Relaxed structures from a DFT study of these cases, among others:
- the reaction Zr(NMe2)* + F* + HNMe2(g) → Zr(NMe2)2* + HF(g) at the added Zr atom (originally bonded to 6 F) on β-ZrF4(100) with one added ZrF4 unit
- the reaction Zr(NMe2)2* + 2 F* → ZrF2(NMe2)2(g) at the added Zr atom (originally bonded to 6 F) on β-ZrF4(100) with one added ZrF4 unit
- the reaction Zr* + 4 F* → ZrF4(g) at the added Zr atom (originally bonded to 6 F) on β-ZrF4(100) with one added ZrF4 unit
- the reaction Zr* + 4 F* + 2 HNMe2(g) → ZrF2(NMe2)2(g) + 2 HF(g) at the added Zr atom (originally bonded to 6 F) on β-ZrF4(100) with one added ZrF4 unit
- the etch reaction ZrF4(s) + 2 HNMe2(g) → ZrF2(NMe2)2(g) + 2 HF(g) of bulk ZrF4 (C2/c)
- the reaction Zr(NMe2)* + F* + Ga(NMe2)3(g) → Zr(NMe2)2* + GaF(NMe2)2(g) at the added Zr atom (originally bonded to 6 F) on β-ZrF4(100) with one added ZrF4 unit
- the reaction Zr* + 4 F* + 2 Ga(NMe2)3(g) → ZrF2(NMe2)2(g) + 2 GaF(NMe2)2(g) at the added Zr atom (originally bonded to 6 F) on β-ZrF4(100) with one added ZrF4 unit
- the added Zr atom (originally bonded to 6 F) carrying 1 NMe2 (the surface has 1 F fewer) on β-ZrF4(100) with one added ZrF4 unit

They can include metastable forms and reference structures, such as a clean host or a free molecule. Learned potentials proposed many of the starting structures, and made any amorphous part.

A slab (C4F130H12N2Zr33), relaxed in r2SCAN+rVV10 with the first 54 atoms held:
181
Lattice="12.5928 0 0 3.1541 12.1914 0 0 0 35" pbc="T T F"
F 8.293 0.229 6.013
F 3.203 1.425 6
F 3.574 6.325 6.014
F 11.076 7.521 6
F 10.513 4.226 6.604
F 6.764 6.041 6.618
F 5.794 10.322 6.604
F 14.638 12.137 6.617
F 1.495 4.386 6.896
F 9.369 10.482 6.896
F 5.878 0.895 7.079
F 13.751 6.991 7.079
F 4.005 3.724 7.285
F 11.879 9.819 7.285
Zr 4.113 1.719 7.613
Zr 2.83 5.574 7.57
Zr 11.987 7.815 7.613
Zr 10.704 11.67 7.57
F 10.845 2.102 8.087
F 6.126 8.197 8.088
F 8.74 5.354 8.188
F 4.021 11.45 8.188
F 11.486 5.972 8.32
F 6.767 12.068 8.32
F 4.787 5.819 8.4
F 12.66 11.915 8.4
Zr 11.532 0.152 8.48
Zr 10.416 4.125 8.471
Zr 6.812 6.248 8.48
Zr 5.697 10.221 8.471
F 7.436 0.999 9.049
F 2.662 2.151 9
F 2.717 7.094 9.049
F 10.536 8.247 9.001
F 0.376 1.393 9.327
F 5.309 2.244 9.284
F 8.855 3.015 9.265
F 12.305 3.808 9.312
F 6.688 4.335 9.289
F 8.249 7.488 9.327
F 13.182 8.34 9.285
F 4.135 9.111 9.265
F 7.586 9.904 9.312
F 14.561 10.431 9.289
F 2.225 4.56 9.396
F 10.1 10.656 9.396
F 10.72 0.757 10.428
Zr 7.088 2.545 10.386
Zr 1.327 2.974 10.4
F 10.132 5.055 10.414
F 6.001 6.853 10.428
Zr 2.369 8.641 10.386
Zr 9.201 9.069 10.4
F 5.413 11.15 10.414
F 14.108 7.03 11.425
F 9.705 7.28 11.439
F 3.314 10.165 11.441
F 6.186 0.968 11.455
F 1.833 1.195 11.466
F 8.634 1.644 11.495
F 3.094 3.343 11.495
F 8.021 4.062 11.459
F 3.926 7.75 11.485
F 10.957 9.406 11.497
F 8.641 10.751 11.517
F 12.281 2.464 11.565
F 5.612 3.458 11.562
F 13.398 4.636 11.555
F 7.564 8.551 11.562
F 13.511 9.578 11.561
Zr 9.384 5.395 12.336
F 12.215 0.106 12.368
Zr 10.611 1.465 12.369
F 10.28 3.481 12.373
F 7.498 6.198 12.38
Zr 5.888 7.559 12.372
F 5.58 9.589 12.394
Zr 4.663 11.485 12.35
F 12.97 11.781 12.715
F 5.094 5.673 12.751
F 11.385 5.654 12.783
F 6.667 11.783 12.817
F 12.451 7.866 13.045
F 10.554 11.25 13.031
Zr 13.401 5.997 13.146
F 4.614 1.784 13.247
Zr 4.29 3.808 13.182
F 2.698 5.194 13.151
Zr 12.174 9.915 13.157
Zr 8.69 12.072 13.161
F 1.473 0.612 14.019
F 6.947 1.229 13.97
F 9.319 1.799 13.99
F 2.597 2.837 14.005
F 6.251 3.659 14.038
F 8.633 4.369 14.019
F 9.415 6.8 13.95
F 2.148 7.378 13.974
F 4.57 7.87 13.959
F 8.432 10.079 13.981
F 3.837 10.393 13.969
F 11.829 1.874 14.095
F 13.09 4.115 14.11
F 7.087 7.969 14.082
F 10.667 8.942 14.207
F 13.978 9.716 14.158
F 11.96 10.984 15.007
F 4.965 0.087 15.137
Zr 7.819 2.747 15.102
F 4.175 4.535 15.127
F 12.654 6.392 15.085
Zr 0.97 2.302 15.182
Zr 8.857 8.395 15.155
Zr 3.119 8.822 15.15
F 6.018 2.202 16.143
F 9.589 3.262 16.09
F 3.541 6.965 16.147
F 4.9 9.231 16.09
F 2.705 1.46 16.176
F 8.033 6.74 16.173
F 9.72 10.058 16.242
F 8.23 1.054 16.267
F 1.906 3.852 16.301
F 14.06 8.255 16.306
F 0.304 0.729 16.427
F 10.405 7.529 16.363
F 15.272 10.401 16.39
F 12.147 3.128 16.452
F 7.349 4.205 16.529
F 7.455 9.135 16.476
F 12.016 9.321 16.925
Zr 11.24 11.269 16.932
Zr 12.4 7.25 16.995
Zr 4.532 1.106 17.068
Zr 3.353 5.117 17.076
F 5.393 5.69 17.24
F 6.8 11.448 17.219
F 13.224 11.829 17.167
F 11.55 5.438 17.346
F 4.126 3.201 17.406
F 14.072 6.037 17.415
F 6.321 0.008 17.517
Zr 10.647 3.541 17.948
Zr 7.317 5.731 17.91
Zr 5.993 9.568 17.954
Zr 15.148 11.801 18.023
F 4.479 11.014 18.104
F 11.289 1.568 18.226
F 9.257 5.258 18.181
F 7.048 7.643 18.455
F 4.572 8.423 18.547
F 9.025 2.759 18.617
F 11.446 10.867 18.84
F 4.402 1.143 18.939
F 3.425 5.247 18.948
F 12.451 7.721 18.877
F 14.192 10.191 18.856
F 6.835 4.936 19.542
F 11.54 3.952 19.564
F 6.781 10.088 19.585
F 15.618 12.181 19.817
Zr 12.745 9.626 20.452
H 3.515 7.91 20.857
F 10.998 8.933 20.858
H 3.196 9.643 20.997
H 10.802 11.745 21.042
H 8.673 0.996 21.14
H 1.685 6.314 21.067
N 14.107 8.408 21.285
C 2.936 8.662 21.406
N 12.832 11.355 21.489
C 8.489 0.003 21.572
H 12.678 6.887 21.576
C 13.752 7.054 21.684
H 11.028 0.704 21.994
H 14.799 11.259 22.231
C 13.908 11.881 22.308
H 3.256 8.64 22.456
H 8.186 0.141 22.617
H 14.018 6.871 22.732
H 13.606 11.922 23.362

A molecule (C4F2H12N2Zr), relaxed in r2SCAN+rVV10:
21
C4F2H12N2Zr
Zr -1.167 0.525 0.367
F -1.732 2.213 -0.394
F -2.538 -0.308 1.443
N 0.569 0.739 1.383
C 1.536 1.652 0.802
C 1.014 0.15 2.627
H 2.48 1.142 0.569
H 1.762 2.489 1.476
H 1.154 2.079 -0.132
H 1.937 -0.428 2.487
H 0.253 -0.523 3.026
H 1.218 0.918 3.385
N -0.735 -0.699 -1.189
C 0.462 -1.341 -1.678
C -1.898 -0.963 -2.016
H 1.306 -1.112 -1.027
H 0.712 -1.009 -2.696
H 0.346 -2.434 -1.712
H -2.788 -0.46 -1.615
H -2.132 -2.035 -2.062
H -1.761 -0.598 -3.043
